Relaxed structures: I4/mmm Sr2TiO4(001) on P63mc BeO(10-10)

5 cells of Sr2TiO4(001) on 6 of BeO(10-10), with [1-10] along [1-210]; the film is strained by −2.0% and −4.5% in the plane and +2.4% along its normal. The learned potential PET-MAD placed the film on the substrate, for up to three pairs of terminations. DFT then relaxed up to 6 Å on each side of the interface, with the rest of the substrate held and the rest of the film rigid, and the same atoms of each slab alone.

The interface (84 Be, 144 O, 30 Sr and 15 Ti atoms), relaxed in r2SCAN+rVV10:
273
Lattice="-5.3774 0 0 -2.6887 -13.0987 0 0 0 48" pbc="T T F"
O -5.379 -10.356 7.001
O -2.69 -10.356 7.001
O -5.379 -5.989 7.001
O -2.69 -5.989 7.001
O -5.379 -1.623 7.001
O -2.69 -1.623 7.001
Be -5.379 -8.872 7.224
Be -2.69 -8.872 7.224
Be -5.379 -4.506 7.224
Be -2.69 -4.506 7.224
Be -5.379 -0.14 7.224
Be -2.69 -0.14 7.224
Be -6.723 -10.902 7.635
Be -4.034 -10.902 7.635
Be -4.034 -6.535 7.635
Be -1.345 -6.535 7.635
Be -4.034 -2.169 7.635
Be -1.345 -2.169 7.635
O -6.724 -12.56 7.701
O -4.035 -12.56 7.701
O -6.724 -8.194 7.701
O -4.035 -8.194 7.701
O -4.035 -3.828 7.701
O -1.346 -3.828 7.701
O -6.723 -10.377 9.294
O -4.034 -10.377 9.294
Be -6.722 -8.747 9.325
Be -4.033 -8.747 9.325
O -4.034 -6.01 9.294
O -1.345 -6.01 9.294
Be -4.033 -4.381 9.325
Be -1.344 -4.381 9.325
O -4.034 -1.644 9.294
O -1.345 -1.644 9.294
Be -4.033 -0.015 9.325
Be -1.344 -0.015 9.325
Be -5.378 -10.906 10.045
Be -2.689 -10.906 10.045
Be -5.378 -6.539 10.045
Be -2.689 -6.539 10.045
Be -5.378 -2.173 10.045
Be -2.689 -2.173 10.045
O -5.377 -12.562 10.052
O -2.689 -12.562 10.052
O -5.377 -8.195 10.052
O -2.689 -8.195 10.052
O -5.377 -3.829 10.052
O -2.689 -3.829 10.052
O -5.377 -10.383 11.607
O -2.689 -10.383 11.607
Be -5.377 -8.733 11.607
Be -2.689 -8.733 11.607
O -5.377 -6.016 11.607
O -2.689 -6.016 11.607
Be -5.377 -4.366 11.607
Be -2.689 -4.366 11.607
O -5.377 -1.65 11.607
O -2.689 -1.65 11.607
Be -2.689 0 11.607
Be 0 0 11.607
O -6.722 -12.566 12.383
O -4.033 -12.566 12.383
Be -6.722 -10.916 12.383
Be -4.033 -10.916 12.383
O -6.722 -8.2 12.383
O -4.033 -8.2 12.383
Be -4.033 -6.549 12.383
Be -1.344 -6.549 12.383
O -4.033 -3.833 12.383
O -1.344 -3.833 12.383
Be -4.033 -2.183 12.383
Be -1.344 -2.183 12.383
O -6.722 -10.383 13.935
O -4.033 -10.383 13.935
Be -6.722 -8.733 13.935
Be -4.033 -8.733 13.935
O -4.033 -6.016 13.935
O -1.344 -6.016 13.935
Be -4.033 -4.366 13.935
Be -1.344 -4.366 13.935
O -4.033 -1.65 13.935
O -1.344 -1.65 13.935
Be -4.033 0 13.935
Be -1.344 0 13.935
O -5.377 -12.566 14.711
O -2.689 -12.566 14.711
Be -5.377 -10.916 14.711
Be -2.689 -10.916 14.711
O -5.377 -8.2 14.711
O -2.689 -8.2 14.711
Be -5.377 -6.549 14.711
Be -2.689 -6.549 14.711
O -5.377 -3.833 14.711
O -2.689 -3.833 14.711
Be -5.377 -2.183 14.711
Be -2.689 -2.183 14.711
O -5.377 -10.383 16.264
O -2.689 -10.383 16.264
Be -5.377 -8.733 16.264
Be -2.689 -8.733 16.264
O -5.377 -6.016 16.264
O -2.689 -6.016 16.264
Be -5.377 -4.366 16.264
Be -2.689 -4.366 16.264
O -5.377 -1.65 16.264
O -2.689 -1.65 16.264
Be -2.689 0 16.264
Be 0 0 16.264
O -6.722 -12.566 17.04
O -4.033 -12.566 17.04
Be -6.722 -10.916 17.04
Be -4.033 -10.916 17.04
O -6.722 -8.2 17.04
O -4.033 -8.2 17.04
Be -4.033 -6.549 17.04
Be -1.344 -6.549 17.04
O -4.033 -3.833 17.04
O -1.344 -3.833 17.04
Be -4.033 -2.183 17.04
Be -1.344 -2.183 17.04
O -6.721 -10.374 18.586
O -4.03 -10.374 18.59
Be -6.716 -8.707 18.602
Be -4.037 -8.701 18.599
O -4.043 -6.019 18.618
O -1.345 -6.011 18.594
Be -4.042 -4.357 18.617
Be -1.339 -4.355 18.608
O -4.042 -1.655 18.607
O -1.34 -1.646 18.588
Be -4.033 -0.012 18.596
Be -1.338 -0.004 18.589
O -5.368 -12.555 19.332
Be -5.377 -10.929 19.292
Be -2.684 -10.937 19.291
Be -2.66 -2.201 19.343
O -2.688 -12.562 19.351
O -5.378 -8.188 19.373
O -2.688 -8.195 19.354
Be -5.42 -6.536 19.394
Be -2.663 -6.538 19.361
O -5.387 -3.833 19.38
O -2.682 -3.834 19.35
Be -5.416 -2.204 19.378
O -5.378 -10.383 20.913
O -2.677 -10.381 20.924
Be -2.68 -8.701 20.943
O -2.686 -6.023 20.944
O -2.689 -1.638 20.896
Be -2.677 -0.022 20.938
Be -5.389 -8.706 20.995
O -5.405 -6.025 21.031
Be -2.668 -4.356 20.98
O -5.391 -1.637 21.003
Be -5.366 -0.017 20.996
Be -5.406 -4.362 21.068
Be -4.027 -11.02 21.345
Be -4.036 -6.675 21.295
Be -4.026 -2.332 21.275
Be -6.713 -11.091 21.368
O -6.687 -12.567 21.621
O -4.03 -12.496 21.631
O -4.015 -3.782 21.631
O -6.734 -8.29 21.678
O -4.022 -8.15 21.662
O -1.367 -3.812 21.709
Be -1.46 -2.209 21.916
Be -1.499 -6.713 21.971
O -1.653 -1.734 23.439
O -1.708 -6.55 23.536
Sr -1.925 -9.24 24.015
Sr -4.629 -12.259 24.077
O -4.612 -9.695 24.136
Sr -1.91 -4.176 24.136
O -7.34 -11.806 24.186
Sr -4.62 -6.76 24.179
Sr -4.638 -1.65 24.16
O -4.644 -4.235 24.301
O -3.241 -8.091 25.891
O -3.281 -0.348 25.92
Ti -7.292 -12.007 25.991
Ti -4.591 -9.495 25.959
O -5.965 -8.124 25.952
O -0.621 -0.264 25.993
Ti -4.593 -4.202 26.122
O -3.191 -2.894 26.121
O -5.962 -5.536 26.227
O -3.229 -5.545 26.161
O -5.934 -2.837 26.186
O -5.898 -10.793 26.275
O -3.222 -10.711 26.306
Ti -1.906 -6.845 26.341
Ti -1.912 -1.556 26.365
Sr -4.578 -11.943 28.067
Sr -7.259 -9.545 28.061
Sr -4.592 -6.872 28.055
Sr -1.908 -4.207 28.056
Sr -4.595 -1.534 28.058
O -7.273 -12.16 28.235
O -4.599 -9.334 28.229
O -1.929 -6.918 28.192
O -4.567 -4.187 28.234
O -1.936 -1.513 28.207
O -4.592 -12.062 30.571
O -7.28 -9.442 30.571
O -4.592 -6.822 30.571
O -1.903 -4.202 30.571
O -4.592 -1.583 30.571
Sr -7.279 -12.059 30.702
Sr -4.591 -9.439 30.702
Sr -1.902 -6.819 30.702
Sr -4.591 -4.2 30.702
Sr -1.902 -1.58 30.702
Ti -4.591 -12.06 32.603
O -5.936 -10.752 32.604
O -3.246 -10.752 32.605
Ti -7.279 -9.441 32.603
O -5.935 -8.132 32.605
O -3.248 -8.132 32.604
Ti -4.591 -6.821 32.603
O -5.936 -5.512 32.604
O -3.246 -5.512 32.605
Ti -1.902 -4.201 32.603
O -5.935 -2.892 32.605
O -3.248 -2.892 32.604
Ti -4.591 -1.581 32.603
O -3.246 -0.273 32.605
O -0.559 -0.273 32.604
Sr -7.279 -12.059 34.505
Sr -4.591 -9.44 34.505
Sr -1.902 -6.82 34.505
Sr -4.591 -4.2 34.505
Sr -1.902 -1.58 34.505
O -4.591 -12.06 34.638
O -7.28 -9.44 34.638
O -4.591 -6.821 34.638
O -1.903 -4.201 34.638
O -4.591 -1.581 34.638
O -7.282 -12.062 37.011
O -4.594 -9.443 37.011
O -1.905 -6.823 37.011
O -4.594 -4.203 37.011
O -1.905 -1.583 37.011
Sr -4.59 -12.058 37.139
Sr -7.279 -9.438 37.139
Sr -4.59 -6.818 37.139
Sr -1.901 -4.199 37.139
Sr -4.59 -1.579 37.139
O -5.936 -10.753 39.046
O -3.25 -10.754 39.044
O -5.939 -8.134 39.044
O -3.248 -8.133 39.046
O -5.936 -5.514 39.046
O -3.25 -5.515 39.044
O -5.939 -2.895 39.044
O -3.248 -2.894 39.046
O -3.25 -0.275 39.044
O -0.559 -0.274 39.046
Ti -7.279 -12.06 39.058
Ti -4.59 -9.44 39.058
Ti -1.901 -6.821 39.058
Ti -4.59 -4.201 39.058
Ti -1.901 -1.581 39.058
Sr -4.587 -12.057 40.911
Sr -7.276 -9.438 40.911
Sr -4.587 -6.818 40.911
Sr -1.899 -4.198 40.911
Sr -4.587 -1.579 40.911
O -7.283 -12.063 41.044
O -4.594 -9.443 41.044
O -1.905 -6.823 41.044
O -4.594 -4.204 41.044
O -1.905 -1.584 41.044

The strained slab of I4/mmm Sr2TiO4(001) alone (60 O, 30 Sr and 15 Ti atoms), relaxed in r2SCAN+rVV10:
105
Lattice="-5.3774 0 0 -2.6887 -13.0987 0 0 0 30.24" pbc="T T F"
O -7.282 -12.061 6.68
O -4.594 -9.442 6.68
O -1.905 -6.822 6.68
O -4.594 -4.202 6.68
O -1.905 -1.582 6.68
Sr -4.593 -12.058 6.812
Sr -7.282 -9.438 6.812
Sr -4.593 -6.818 6.812
Sr -1.904 -4.198 6.812
Sr -4.593 -1.579 6.812
Ti -7.282 -12.059 8.667
O -5.937 -10.753 8.678
O -3.25 -10.752 8.68
Ti -4.594 -9.44 8.667
O -5.939 -8.132 8.68
O -3.248 -8.133 8.678
Ti -1.905 -6.82 8.667
O -5.937 -5.513 8.678
O -3.25 -5.512 8.68
Ti -4.594 -4.2 8.667
O -5.939 -2.893 8.68
O -3.248 -2.893 8.678
Ti -1.905 -1.58 8.667
O -3.25 -0.273 8.68
O -0.56 -0.274 8.678
Sr -4.594 -12.058 10.584
Sr -7.283 -9.438 10.584
Sr -4.594 -6.818 10.584
Sr -1.905 -4.199 10.584
Sr -4.594 -1.579 10.584
O -7.283 -12.061 10.712
O -4.595 -9.441 10.712
O -1.906 -6.822 10.712
O -4.595 -4.202 10.712
O -1.906 -1.582 10.712
O -4.594 -12.061 13.087
O -7.283 -9.441 13.087
O -4.594 -6.821 13.087
O -1.905 -4.202 13.087
O -4.594 -1.582 13.087
Sr -7.282 -12.058 13.218
Sr -4.593 -9.438 13.218
Sr -1.905 -6.819 13.218
Sr -4.593 -4.199 13.218
Sr -1.905 -1.579 13.218
Ti -4.593 -12.059 15.12
O -5.939 -10.751 15.12
O -3.249 -10.751 15.121
Ti -7.282 -9.44 15.12
O -5.938 -8.131 15.121
O -3.25 -8.131 15.12
Ti -4.593 -6.82 15.12
O -5.939 -5.511 15.12
O -3.249 -5.511 15.121
Ti -1.904 -4.2 15.12
O -5.938 -2.892 15.121
O -3.25 -2.892 15.12
Ti -4.593 -1.58 15.12
O -3.249 -0.272 15.121
O -0.561 -0.272 15.12
Sr -7.282 -12.058 17.021
Sr -4.593 -9.439 17.021
Sr -1.905 -6.819 17.021
Sr -4.593 -4.199 17.021
Sr -1.905 -1.579 17.021
O -4.594 -12.059 17.155
O -7.282 -9.439 17.155
O -4.594 -6.82 17.155
O -1.905 -4.2 17.155
O -4.594 -1.58 17.155
O -7.285 -12.061 19.527
O -4.596 -9.442 19.527
O -1.907 -6.822 19.527
O -4.596 -4.202 19.527
O -1.908 -1.582 19.527
Sr -4.592 -12.057 19.655
Sr -7.281 -9.437 19.655
Sr -4.592 -6.817 19.655
Sr -1.904 -4.198 19.655
Sr -4.592 -1.578 19.655
Ti -7.281 -12.059 21.574
O -5.939 -10.752 21.563
O -3.252 -10.753 21.56
Ti -4.592 -9.439 21.574
O -5.941 -8.133 21.56
O -3.25 -8.132 21.563
Ti -1.904 -6.82 21.574
O -5.939 -5.513 21.563
O -3.252 -5.514 21.56
Ti -4.592 -4.2 21.574
O -5.941 -2.894 21.56
O -3.25 -2.893 21.563
Ti -1.903 -1.58 21.574
O -3.252 -0.274 21.56
O -0.561 -0.273 21.563
Sr -4.59 -12.057 23.427
Sr -7.278 -9.437 23.427
Sr -4.59 -6.817 23.427
Sr -1.901 -4.197 23.427
Sr -4.59 -1.578 23.427
O -7.285 -12.062 23.56
O -4.596 -9.442 23.56
O -1.908 -6.823 23.56
O -4.596 -4.203 23.56
O -1.908 -1.583 23.56
